Relaxed surfaces of Co6GeSi (P4/mmm)

Miller indices refer to the conventional cell with roughly a = 4.0 Å, c = 5.6 Å. A slab's termination, or an adsorbate's site, needn't be the most stable one. Unless it was free, the lattice is the bulk crystal's, which may come from another functional.

A (112) slab (30 Co, 5 Ge and 5 Si atoms, net moment 41.9 μB), relaxed in RPBE:
40
Lattice="5.6716 0 0 0 8.047 0 0 0 22.1205" pbc="T T F"
Ge 0 2.036 6.842
Co 2.836 6.054 7.027
Co 2.836 2.026 7.067
Co 1.45 4.066 7.135
Co 4.221 4.066 7.135
Si 0 6.039 7.064
Co 1.405 8.029 7.108
Co 4.267 8.029 7.108
Co 0 0.029 9.032
Co 0 4.046 9.006
Co 1.431 6.03 9.046
Co 4.24 6.03 9.046
Ge 2.836 0.036 9.067
Co 1.394 2.065 9.076
Co 4.278 2.065 9.076
Si 2.836 4.037 9.059
Co 1.414 4.034 11.025
Co 4.258 4.034 11.025
Co 1.414 0.068 11.096
Co 4.258 0.068 11.096
Si 0 2.051 11.06
Co 2.836 2.051 11.06
Ge 0 6.074 11.06
Co 2.836 6.074 11.06
Co 1.394 2.036 13.045
Co 4.278 2.036 13.045
Co 0 0.056 13.114
Si 2.836 0.065 13.061
Co 0 4.073 13.089
Ge 2.836 4.066 13.054
Co 1.431 6.118 13.075
Co 4.24 6.118 13.075
Co 1.45 0.036 14.985
Co 4.221 0.036 14.985
Co 1.405 4.119 15.012
Co 4.267 4.119 15.012
Co 2.836 2.076 15.053
Si 0 6.109 15.057
Co 2.836 6.095 15.094
Ge 0 2.066 15.279

A (112) slab with O added as an adsorbate (60 Co, 10 Ge, 1 O and 10 Si atoms, net moment 83.2 μB), relaxed in RPBE with the first 48 atoms held:
81
Lattice="5.6716 8.047 0 -5.6716 8.047 0 0 0 22.1205" pbc="T T F"
Ge 0 2.036 5.592
Ge 0 10.082 5.592
Si 0 6.039 5.814
Co -2.836 6.054 5.777
Co 2.836 6.054 5.777
Co -2.836 10.073 5.817
Co 2.836 10.073 5.817
Si 0 14.086 5.814
Co -1.45 4.066 5.885
Co 1.45 4.066 5.885
Co -4.267 8.029 5.858
Co -1.405 8.029 5.858
Co 1.405 8.029 5.858
Co 4.267 8.029 5.858
Co -1.45 12.113 5.885
Co 1.45 12.113 5.885
Co 0 0.029 7.782
Co -1.394 2.065 7.826
Co 1.394 2.065 7.826
Si -2.836 4.037 7.809
Co 0 4.046 7.756
Si 2.836 4.037 7.809
Co -4.24 6.03 7.796
Co -1.431 6.03 7.796
Co 1.431 6.03 7.796
Co 4.24 6.03 7.796
Ge -2.836 8.083 7.817
Co 0 8.076 7.782
Ge 2.836 8.083 7.817
Co -1.394 10.112 7.826
Co 1.394 10.112 7.826
Co 0 12.093 7.756
Si 0 2.051 9.81
Co -1.414 4.034 9.775
Co 1.414 4.034 9.775
Co -2.836 6.074 9.81
Ge 0 6.074 9.81
Co 2.836 6.074 9.81
Co -4.258 8.115 9.846
Co -1.414 8.115 9.846
Co 1.414 8.115 9.846
Co 4.258 8.115 9.846
Co -2.836 10.098 9.81
Si 0 10.098 9.81
Co 2.836 10.098 9.81
Co -1.414 12.081 9.775
Co 1.414 12.081 9.775
Ge 0 14.121 9.81
Co -1.389 2.045 11.79
Co 1.39 2.035 11.786
Ge -2.836 4.072 11.807
Co 0.009 4.08 11.821
Ge 2.822 4.061 11.781
Co -1.453 6.12 11.846
Co 1.441 6.127 11.832
Co 4.234 6.114 11.82
Si -2.832 8.102 11.794
Si 2.837 8.123 11.803
Co -1.396 10.08 11.783
Co 1.395 10.094 11.808
Co 0.003 0.045 11.855
Co -4.252 6.116 11.854
Co 0.004 8.102 11.857
Co 0.012 12.133 11.851
Co -1.376 4.121 13.748
Co -1.465 8.068 13.722
Co 1.466 8.073 13.732
Co 4.239 8.083 13.728
Co -4.206 8.17 13.699
Co -1.423 12.149 13.718
Co 1.408 4.131 13.755
Si -0.011 6.116 13.793
Co -2.826 10.148 13.794
Co 2.867 10.104 13.803
Co 1.431 12.05 13.799
Co 2.862 6.088 13.854
Si -0.076 14.18 13.87
Ge -0.007 2.082 14.036
Co -2.811 6.093 13.956
Ge -0.028 10.069 14.012
O 1.208 13.697 14.926

A (112) slab with O added as an adsorbate (60 Co, 10 Ge, 1 O and 10 Si atoms, net moment 83.3 μB), relaxed in RPBE with the first 48 atoms held:
81
Lattice="5.6716 8.047 0 -5.6716 8.047 0 0 0 22.1205" pbc="T T F"
Ge 0 2.036 5.592
Ge 0 10.082 5.592
Si 0 6.039 5.814
Co -2.836 6.054 5.777
Co 2.836 6.054 5.777
Co -2.836 10.073 5.817
Co 2.836 10.073 5.817
Si 0 14.086 5.814
Co -1.45 4.066 5.885
Co 1.45 4.066 5.885
Co -4.267 8.029 5.858
Co -1.405 8.029 5.858
Co 1.405 8.029 5.858
Co 4.267 8.029 5.858
Co -1.45 12.113 5.885
Co 1.45 12.113 5.885
Co 0 0.029 7.782
Co -1.394 2.065 7.826
Co 1.394 2.065 7.826
Si -2.836 4.037 7.809
Co 0 4.046 7.756
Si 2.836 4.037 7.809
Co -4.24 6.03 7.796
Co -1.431 6.03 7.796
Co 1.431 6.03 7.796
Co 4.24 6.03 7.796
Ge -2.836 8.083 7.817
Co 0 8.076 7.782
Ge 2.836 8.083 7.817
Co -1.394 10.112 7.826
Co 1.394 10.112 7.826
Co 0 12.093 7.756
Si 0 2.051 9.81
Co -1.414 4.034 9.775
Co 1.414 4.034 9.775
Co -2.836 6.074 9.81
Ge 0 6.074 9.81
Co 2.836 6.074 9.81
Co -4.258 8.115 9.846
Co -1.414 8.115 9.846
Co 1.414 8.115 9.846
Co 4.258 8.115 9.846
Co -2.836 10.098 9.81
Si 0 10.098 9.81
Co 2.836 10.098 9.81
Co -1.414 12.081 9.775
Co 1.414 12.081 9.775
Ge 0 14.121 9.81
Co -1.411 2.005 11.783
Co 1.405 2.036 11.829
Ge 2.836 4.045 11.792
Ge -2.836 4.051 11.774
Co -0.022 4.05 11.809
Co -4.22 6.127 11.814
Co -1.452 6.127 11.814
Si -2.836 8.131 11.793
Si 2.836 8.057 11.799
Co -1.405 10.083 11.829
Co 1.411 10.052 11.783
Co 0.022 12.097 11.809
Co -0.004 0.036 11.865
Co 1.443 6.073 11.877
Co 4.229 6.073 11.877
Co 0.004 8.083 11.865
Co -1.464 4.141 13.741
Co 1.487 8.029 13.728
Co 4.184 8.029 13.728
Co -4.192 8.17 13.724
Co -1.48 8.17 13.724
Co 1.464 12.188 13.741
Co 1.141 4.159 13.832
Co -2.836 6.148 13.847
Si -0.095 6.182 13.8
Co 2.836 10.114 13.805
Co -1.141 12.206 13.832
Si 0.095 14.229 13.8
Co -2.836 10.301 13.921
Ge -0.109 2.033 14.001
Co 2.836 5.965 13.982
Ge 0.109 10.08 14.001
O 2.836 4.105 14.773

A (112) slab with O added as an adsorbate (60 Co, 10 Ge, 1 O and 10 Si atoms, net moment 83.1 μB), relaxed in RPBE with the first 48 atoms held:
81
Lattice="5.6716 8.047 0 -5.6716 8.047 0 0 0 22.1205" pbc="T T F"
Ge 0 2.036 5.592
Ge 0 10.082 5.592
Si 0 6.039 5.814
Co -2.836 6.054 5.777
Co 2.836 6.054 5.777
Co -2.836 10.073 5.817
Co 2.836 10.073 5.817
Si 0 14.086 5.814
Co -1.45 4.066 5.885
Co 1.45 4.066 5.885
Co -4.267 8.029 5.858
Co -1.405 8.029 5.858
Co 1.405 8.029 5.858
Co 4.267 8.029 5.858
Co -1.45 12.113 5.885
Co 1.45 12.113 5.885
Co 0 0.029 7.782
Co -1.394 2.065 7.826
Co 1.394 2.065 7.826
Si -2.836 4.037 7.809
Co 0 4.046 7.756
Si 2.836 4.037 7.809
Co -4.24 6.03 7.796
Co -1.431 6.03 7.796
Co 1.431 6.03 7.796
Co 4.24 6.03 7.796
Ge -2.836 8.083 7.817
Co 0 8.076 7.782
Ge 2.836 8.083 7.817
Co -1.394 10.112 7.826
Co 1.394 10.112 7.826
Co 0 12.093 7.756
Si 0 2.051 9.81
Co -1.414 4.034 9.775
Co 1.414 4.034 9.775
Co -2.836 6.074 9.81
Ge 0 6.074 9.81
Co 2.836 6.074 9.81
Co -4.258 8.115 9.846
Co -1.414 8.115 9.846
Co 1.414 8.115 9.846
Co 4.258 8.115 9.846
Co -2.836 10.098 9.81
Si 0 10.098 9.81
Co 2.836 10.098 9.81
Co -1.414 12.081 9.775
Co 1.414 12.081 9.775
Ge 0 14.121 9.81
Co -1.398 2.042 11.791
Co 1.392 2.022 11.807
Ge -2.836 4.084 11.81
Co -0.006 4.088 11.824
Ge 2.836 4.05 11.796
Co 1.449 6.115 11.808
Co 4.222 6.115 11.808
Si -2.836 8.132 11.784
Si 2.836 8.12 11.798
Co -1.392 10.069 11.807
Co 1.398 10.089 11.791
Co 0.006 12.135 11.824
Co -0.003 0.049 11.863
Co -4.216 6.148 11.853
Co -1.456 6.148 11.853
Co 0.003 8.096 11.863
Co 1.394 4.121 13.749
Co 1.451 8.078 13.723
Co 4.22 8.078 13.723
Co -1.394 12.168 13.749
Co -1.388 4.101 13.751
Si 0.03 6.111 13.762
Co 2.836 6.086 13.842
Co -4.173 8.091 13.781
Co -1.498 8.091 13.781
Co 2.836 10.126 13.804
Co -2.836 10.215 13.826
Co 1.388 12.148 13.751
Si -0.03 14.158 13.762
Ge 0.007 2.044 14.009
Co -2.836 6.017 13.982
Ge -0.007 10.091 14.009
O -2.836 7.571 15.025

A (112) slab (60 Co, 10 Ge and 10 Si atoms, net moment 83.6 μB), relaxed in RPBE with the first 48 atoms held:
80
Lattice="5.6716 8.047 0 -5.6716 8.047 0 0 0 22.1205" pbc="T T F"
Ge 0 2.036 5.592
Ge 0 10.082 5.592
Si 0 6.039 5.814
Co -2.836 6.054 5.777
Co 2.836 6.054 5.777
Co -2.836 10.073 5.817
Co 2.836 10.073 5.817
Si 0 14.086 5.814
Co -1.45 4.066 5.885
Co 1.45 4.066 5.885
Co -4.267 8.029 5.858
Co -1.405 8.029 5.858
Co 1.405 8.029 5.858
Co 4.267 8.029 5.858
Co -1.45 12.113 5.885
Co 1.45 12.113 5.885
Co 0 0.029 7.782
Co -1.394 2.065 7.826
Co 1.394 2.065 7.826
Si -2.836 4.037 7.809
Co 0 4.046 7.756
Si 2.836 4.037 7.809
Co -4.24 6.03 7.796
Co -1.431 6.03 7.796
Co 1.431 6.03 7.796
Co 4.24 6.03 7.796
Ge -2.836 8.083 7.817
Co 0 8.076 7.782
Ge 2.836 8.083 7.817
Co -1.394 10.112 7.826
Co 1.394 10.112 7.826
Co 0 12.093 7.756
Si 0 2.051 9.81
Co -1.414 4.034 9.775
Co 1.414 4.034 9.775
Co -2.836 6.074 9.81
Ge 0 6.074 9.81
Co 2.836 6.074 9.81
Co -4.258 8.115 9.846
Co -1.414 8.115 9.846
Co 1.414 8.115 9.846
Co 4.258 8.115 9.846
Co -2.836 10.098 9.81
Si 0 10.098 9.81
Co 2.836 10.098 9.81
Co -1.414 12.081 9.775
Co 1.414 12.081 9.775
Ge 0 14.121 9.81
Co -1.393 2.037 11.792
Co 1.393 2.037 11.793
Ge -2.836 4.064 11.801
Co -0.001 4.074 11.836
Ge 2.836 4.062 11.802
Co -4.238 6.119 11.824
Co -1.434 6.119 11.824
Co 1.435 6.117 11.825
Co 4.237 6.117 11.825
Si -2.836 8.114 11.808
Si 2.836 8.113 11.808
Co -1.393 10.083 11.793
Co 1.393 10.084 11.792
Co 0.001 12.121 11.836
Co -0.001 0.053 11.863
Co 0.001 8.1 11.863
Co -4.22 8.087 13.733
Co -1.452 8.087 13.733
Co 1.452 8.086 13.733
Co 4.219 8.086 13.733
Co -1.404 4.122 13.759
Co 1.405 4.122 13.759
Co -2.836 6.098 13.841
Si 0 6.111 13.803
Co -2.836 10.128 13.808
Co 2.836 10.127 13.802
Co -1.405 12.169 13.759
Co 1.404 12.169 13.759
Si 0 14.158 13.803
Co 2.836 6.097 13.852
Ge 0 2.069 14.025
Ge 0 10.116 14.025

A (100) slab (24 Co, 4 Ge and 4 Si atoms, net moment 37.1 μB), relaxed in r2SCAN with the first 16 atoms held:
32
Lattice="3.9507 0 0 0 5.6324 0 0 0 27.8473" pbc="T T F"
Co 0 0 10.961
Co 1.975 1.372 10.961
Ge 0 2.816 10.961
Co 1.975 4.261 10.961
Si 1.975 0 12.936
Co 0 1.372 12.936
Co 1.975 2.816 12.936
Co 0 4.261 12.936
Co 0 0 14.911
Co 1.975 1.372 14.911
Ge 0 2.816 14.911
Co 1.975 4.261 14.911
Si 1.975 0 16.887
Co 0 1.372 16.887
Co 1.975 2.816 16.887
Co 0 4.261 16.887
Ge 0 2.816 6.841
Co 0 0 7.063
Co 1.975 1.356 7.079
Co 1.975 4.277 7.079
Co 1.975 2.816 8.928
Si 1.975 0 8.989
Co 0 1.405 8.997
Co 0 4.228 8.997
Co 1.975 1.356 18.84
Co 1.975 4.276 18.84
Co 0 0 18.911
Ge 0 2.816 18.855
Co 0 1.393 20.803
Co 1.975 2.816 20.83
Co 0 4.24 20.803
Si 1.975 0 20.858

A (212) slab (54 Co, 9 Ge and 9 Si atoms, net moment 83.4 μB), relaxed in r2SCAN with the first 24 atoms held:
72
Lattice="6.8798 0 0 -2.2686 8.5377 0 0 0 26.7803" pbc="T T F"
Co 5.782 0.622 11.519
Co 0.085 2.765 11.539
Si 1.208 4.891 11.519
Co 2.331 7.018 11.5
Co 3.465 0.921 12.248
Ge 4.648 3.063 12.268
Co -1.049 5.206 12.287
Co 0.074 7.332 12.268
Si 1.208 1.235 13.016
Co 2.331 3.362 12.997
Co 3.514 5.504 13.016
Co 4.697 7.646 13.035
Co 1.197 5.802 13.745
Co 5.831 1.549 13.784
Co 0.074 3.676 13.764
Ge 2.379 7.945 13.764
Co 3.514 1.848 14.513
Co 4.697 3.99 14.532
Si -1.06 6.117 14.513
Co 0.062 8.243 14.493
Co 1.197 2.146 15.242
Co 0.074 0.02 15.261
Ge 2.379 4.288 15.261
Co 3.562 6.431 15.28
Co 0.027 0.919 7.117
Co 1.21 3.118 7.207
Co 2.338 5.263 7.204
Si 3.43 7.379 7.179
Ge -0.003 5.539 7.598
Co 4.649 1.216 7.789
Co 5.812 3.356 7.825
Co 1.169 7.682 7.86
Co -1.108 7.863 8.348
Si 3.5 3.619 8.399
Co 2.37 1.466 8.46
Co 4.621 5.768 8.476
Ge 0.062 1.833 9.32
Co 2.338 6.134 9.271
Co 3.485 8.24 9.336
Co 1.218 4.037 9.354
Si 3.483 0.007 10.039
Co 4.591 2.145 9.996
Co -1.11 4.287 10.005
Co 0.078 6.409 10.031
Co 2.341 2.415 10.721
Co 3.463 4.549 10.721
Co 1.232 0.287 10.768
Ge 4.646 6.69 10.762
Co 4.7 0.388 16.037
Si 5.822 2.488 16.04
Co 0.062 4.617 16.03
Co 1.238 6.767 16.063
Co -1.078 7.007 16.739
Ge 2.383 0.618 16.751
Co 3.555 2.763 16.755
Co 4.689 4.89 16.787
Co 0.046 0.938 17.444
Si 3.496 7.34 17.447
Co 1.222 3.057 17.499
Co 2.367 5.182 17.472
Co 5.829 3.371 18.277
Co 4.683 1.316 18.436
Co 1.286 7.688 18.357
Ge 0.059 5.556 18.475
Co 4.584 5.843 18.937
Co 2.437 1.533 18.969
Si 3.582 3.672 18.967
Co -1.053 7.954 18.95
Co 2.405 6.009 19.613
Co 3.524 8.16 19.597
Co 1.36 3.793 19.654
Ge 0.089 1.728 19.778

A (211) slab (48 Co, 8 Ge and 8 Si atoms, net moment 74.5 μB), relaxed in r2SCAN with the first 22 atoms held:
64
Lattice="6.8798 0 0 4.5373 7.5797 0 0 0 27.4845" pbc="T T F"
Ge 2.306 2.738 11.635
Si 8.014 6.528 11.635
Co 6.868 2.066 12.045
Co 5.757 5.82 12.067
Co 4.611 1.358 12.478
Co 3.44 5.148 12.478
Co 2.354 0.65 12.91
Co 8.003 4.476 12.888
Si 5.745 3.768 13.321
Ge 4.574 7.558 13.321
Co 9.137 6.885 13.731
Co 3.488 3.06 13.753
Co 8.051 2.388 14.164
Co 6.88 6.177 14.164
Co 5.734 1.715 14.574
Co 4.623 5.469 14.596
Si 3.477 1.007 15.007
Ge 9.185 4.797 15.007
Co 1.22 0.299 15.439
Co 6.868 4.125 15.417
Co 4.611 3.417 15.849
Co 10.32 7.207 15.849
Co 8.068 6.478 7.177
Co 7.002 2.136 7.551
Co 5.849 5.848 7.577
Co 4.762 1.362 7.92
Co 3.429 5.221 7.881
Ge 2.269 0.729 8.07
Si 7.968 4.43 8.221
Co 5.66 3.73 8.635
Co 11.372 7.561 8.609
Co 3.394 3.08 8.935
Co 9.181 6.89 9.079
Co 8.067 2.43 9.544
Co 6.949 6.205 9.598
Si 5.785 1.706 10.01
Ge 4.623 5.512 9.968
Co 3.491 1.016 10.349
Co 9.15 4.814 10.361
Co 1.171 0.344 10.736
Co 6.865 4.106 10.749
Co 4.606 3.411 11.206
Co 10.279 7.226 11.216
Co 2.349 2.711 16.276
Co 8.028 6.527 16.302
Ge 6.918 2.043 16.688
Si 5.753 5.83 16.692
Co 4.609 1.342 17.096
Co 3.484 5.149 17.129
Co 2.359 0.638 17.531
Co 8.062 4.464 17.567
Co 5.749 3.798 17.913
Co 4.58 7.517 17.889
Si 3.451 3.064 18.327
Ge 9.21 6.868 18.589
Co 8.061 2.378 18.792
Co 6.879 6.147 18.791
Co 5.769 1.656 19.268
Co 4.591 5.492 19.284
Co 3.419 1.119 19.57
Co 9.214 4.656 19.58
Si 1.22 0.31 19.777
Ge 6.854 4.066 20.083
Co 4.527 3.358 20.304

A (114) slab (54 Co, 9 Ge and 9 Si atoms, net moment 84.9 μB), relaxed in r2SCAN:
72
Lattice="5.5871 0 0 0 12.5134 0 0 0 25.2712" pbc="T T F"
Co 1.364 0.68 7.159
Co 4.223 0.68 7.159
Si 2.794 2.519 7.647
Ge 0 8.87 7.618
Co 0 2.478 7.708
Co 2.794 8.902 7.707
Co 1.417 10.775 8.246
Co 4.17 10.775 8.246
Co 1.382 4.352 8.264
Co 4.205 4.352 8.264
Ge 2.794 6.288 8.725
Co 2.794 0.053 8.83
Co 0 6.284 8.768
Si 0 0.075 8.968
Co 1.389 8.163 9.518
Co 4.198 8.163 9.518
Co 1.428 1.921 9.562
Co 4.159 1.921 9.562
Co 0 10.078 10.018
Co 2.794 3.851 10.097
Si 2.794 10.065 10.07
Ge 0 3.807 10.157
Co 1.409 11.915 10.749
Co 4.178 11.915 10.749
Co 1.405 5.724 10.766
Co 4.182 5.724 10.766
Co 0 1.298 11.428
Ge 2.794 1.296 11.448
Si 0 7.581 11.386
Co 2.794 7.569 11.356
Co 1.394 9.445 11.931
Co 4.193 9.445 11.931
Co 1.406 3.215 12.054
Co 4.181 3.215 12.054
Co 0 5.07 12.636
Si 2.794 5.07 12.636
Ge 0 11.327 12.636
Co 2.794 11.327 12.636
Co 1.406 6.926 13.217
Co 4.181 6.926 13.217
Co 1.394 0.696 13.34
Co 4.193 0.696 13.34
Co 0 8.843 13.843
Ge 2.794 8.845 13.824
Si 0 2.559 13.885
Co 2.794 2.571 13.915
Co 1.405 4.416 14.505
Co 4.182 4.416 14.505
Co 1.409 10.739 14.522
Co 4.178 10.739 14.522
Ge 0 6.334 15.115
Si 2.794 0.076 15.201
Co 2.794 6.29 15.174
Co 0 0.062 15.254
Co 1.428 8.22 15.709
Co 4.159 8.22 15.709
Co 1.389 1.977 15.753
Co 4.198 1.977 15.753
Si 0 10.066 16.304
Co 2.794 10.088 16.441
Co 0 3.857 16.503
Ge 2.794 3.852 16.546
Co 1.382 5.789 17.007
Co 4.205 5.789 17.007
Co 1.417 11.879 17.025
Co 4.17 11.879 17.025
Co 2.794 1.238 17.564
Si 2.794 7.622 17.625
Co 0 7.663 17.563
Ge 0 1.271 17.654
Co 1.364 9.46 18.112
Co 4.223 9.46 18.112

A (110) slab (30 Co, 5 Ge and 5 Si atoms, net moment 47.1 μB), relaxed in r2SCAN:
40
Lattice="5.5871 0 0 0 5.6324 0 0 0 27.9877" pbc="T T F"
Co 1.308 4.275 7.244
Co 4.279 4.275 7.244
Ge 2.794 2.676 8.222
Co 0 2.621 8.331
Si 0 0.086 8.449
Co 2.794 0.06 8.389
Co 1.417 1.389 9.846
Co 4.17 1.389 9.846
Co 1.426 4.249 9.799
Co 4.161 4.249 9.799
Ge 0 2.83 11.2
Co 2.794 2.831 11.188
Co 0 5.619 11.176
Si 2.794 5.617 11.214
Co 1.401 1.37 12.588
Co 4.186 1.37 12.588
Co 1.4 4.261 12.589
Co 4.187 4.261 12.589
Si 0 0 13.994
Co 2.794 0 13.994
Co 0 2.816 13.994
Ge 2.794 2.816 13.994
Co 1.4 1.371 15.398
Co 4.187 1.371 15.398
Co 1.401 4.262 15.4
Co 4.186 4.262 15.4
Co 0 0.014 16.812
Si 2.794 0.015 16.774
Ge 0 2.802 16.787
Co 2.794 2.801 16.8
Co 1.417 4.243 18.142
Co 4.17 4.243 18.142
Co 1.426 1.383 18.189
Co 4.161 1.383 18.189
Si 0 5.546 19.539
Co 2.794 5.573 19.598
Co 0 3.011 19.657
Ge 2.794 2.957 19.766
Co 1.308 1.357 20.744
Co 4.279 1.357 20.744

A (211) slab (48 Co, 8 Ge and 8 Si atoms, net moment 73.3 μB), relaxed in r2SCAN with the first 24 atoms held:
64
Lattice="6.8798 0 0 4.5373 7.5797 0 0 0 27.0958" pbc="T T F"
Ge 2.306 0.679 11.224
Si 8.014 4.469 11.224
Co 6.868 0.007 11.635
Co 5.757 3.761 11.657
Co 3.44 3.089 12.067
Co 9.148 6.879 12.067
Co 8.003 2.417 12.478
Co 6.891 6.171 12.5
Si 5.745 1.709 12.91
Ge 4.574 5.498 12.91
Co 3.488 1.001 13.343
Co 9.137 4.826 13.321
Co 1.171 0.328 13.753
Co 6.88 4.118 13.753
Co 4.623 3.41 14.186
Co 10.271 7.236 14.164
Ge 2.306 2.738 14.596
Si 8.014 6.528 14.596
Co 6.868 2.066 15.007
Co 5.757 5.82 15.028
Co 4.611 1.358 15.439
Co 3.44 5.148 15.439
Co 8.003 4.476 15.849
Co 2.354 0.65 15.871
Co 0.161 0.089 7.141
Co 5.856 3.797 7.178
Co 3.48 3.12 7.521
Co 9.311 6.941 7.558
Ge 6.874 6.207 7.68
Si 7.97 2.396 7.917
Co 5.648 1.674 8.195
Co 4.471 5.519 8.212
Co 3.385 1.025 8.541
Co 9.103 4.8 8.538
Co 1.2 0.322 9.153
Co 6.93 4.175 9.175
Ge 4.612 3.443 9.599
Si 10.326 7.258 9.601
Co 2.273 2.778 9.954
Co 8.026 6.522 9.951
Co 6.866 2.051 10.306
Co 5.703 5.847 10.35
Co 4.599 1.335 10.795
Co 3.377 5.184 10.752
Si 5.753 3.759 16.293
Ge 4.588 7.569 16.289
Co 3.49 3.082 16.71
Co 9.155 6.869 16.68
Co 8.056 2.39 17.174
Co 6.883 6.174 17.164
Co 5.738 1.719 17.476
Co 4.59 5.461 17.459
Si 3.449 0.997 17.943
Ge 9.142 4.791 18.023
Co 1.192 0.311 18.395
Co 6.853 4.097 18.356
Co 4.65 3.431 18.941
Co 10.354 7.217 18.945
Co 2.375 2.683 19.188
Co 8.019 6.578 19.194
Si 5.731 5.82 19.457
Ge 6.869 2.022 19.626
Co 4.552 1.324 19.88
Co 3.562 5.171 19.955
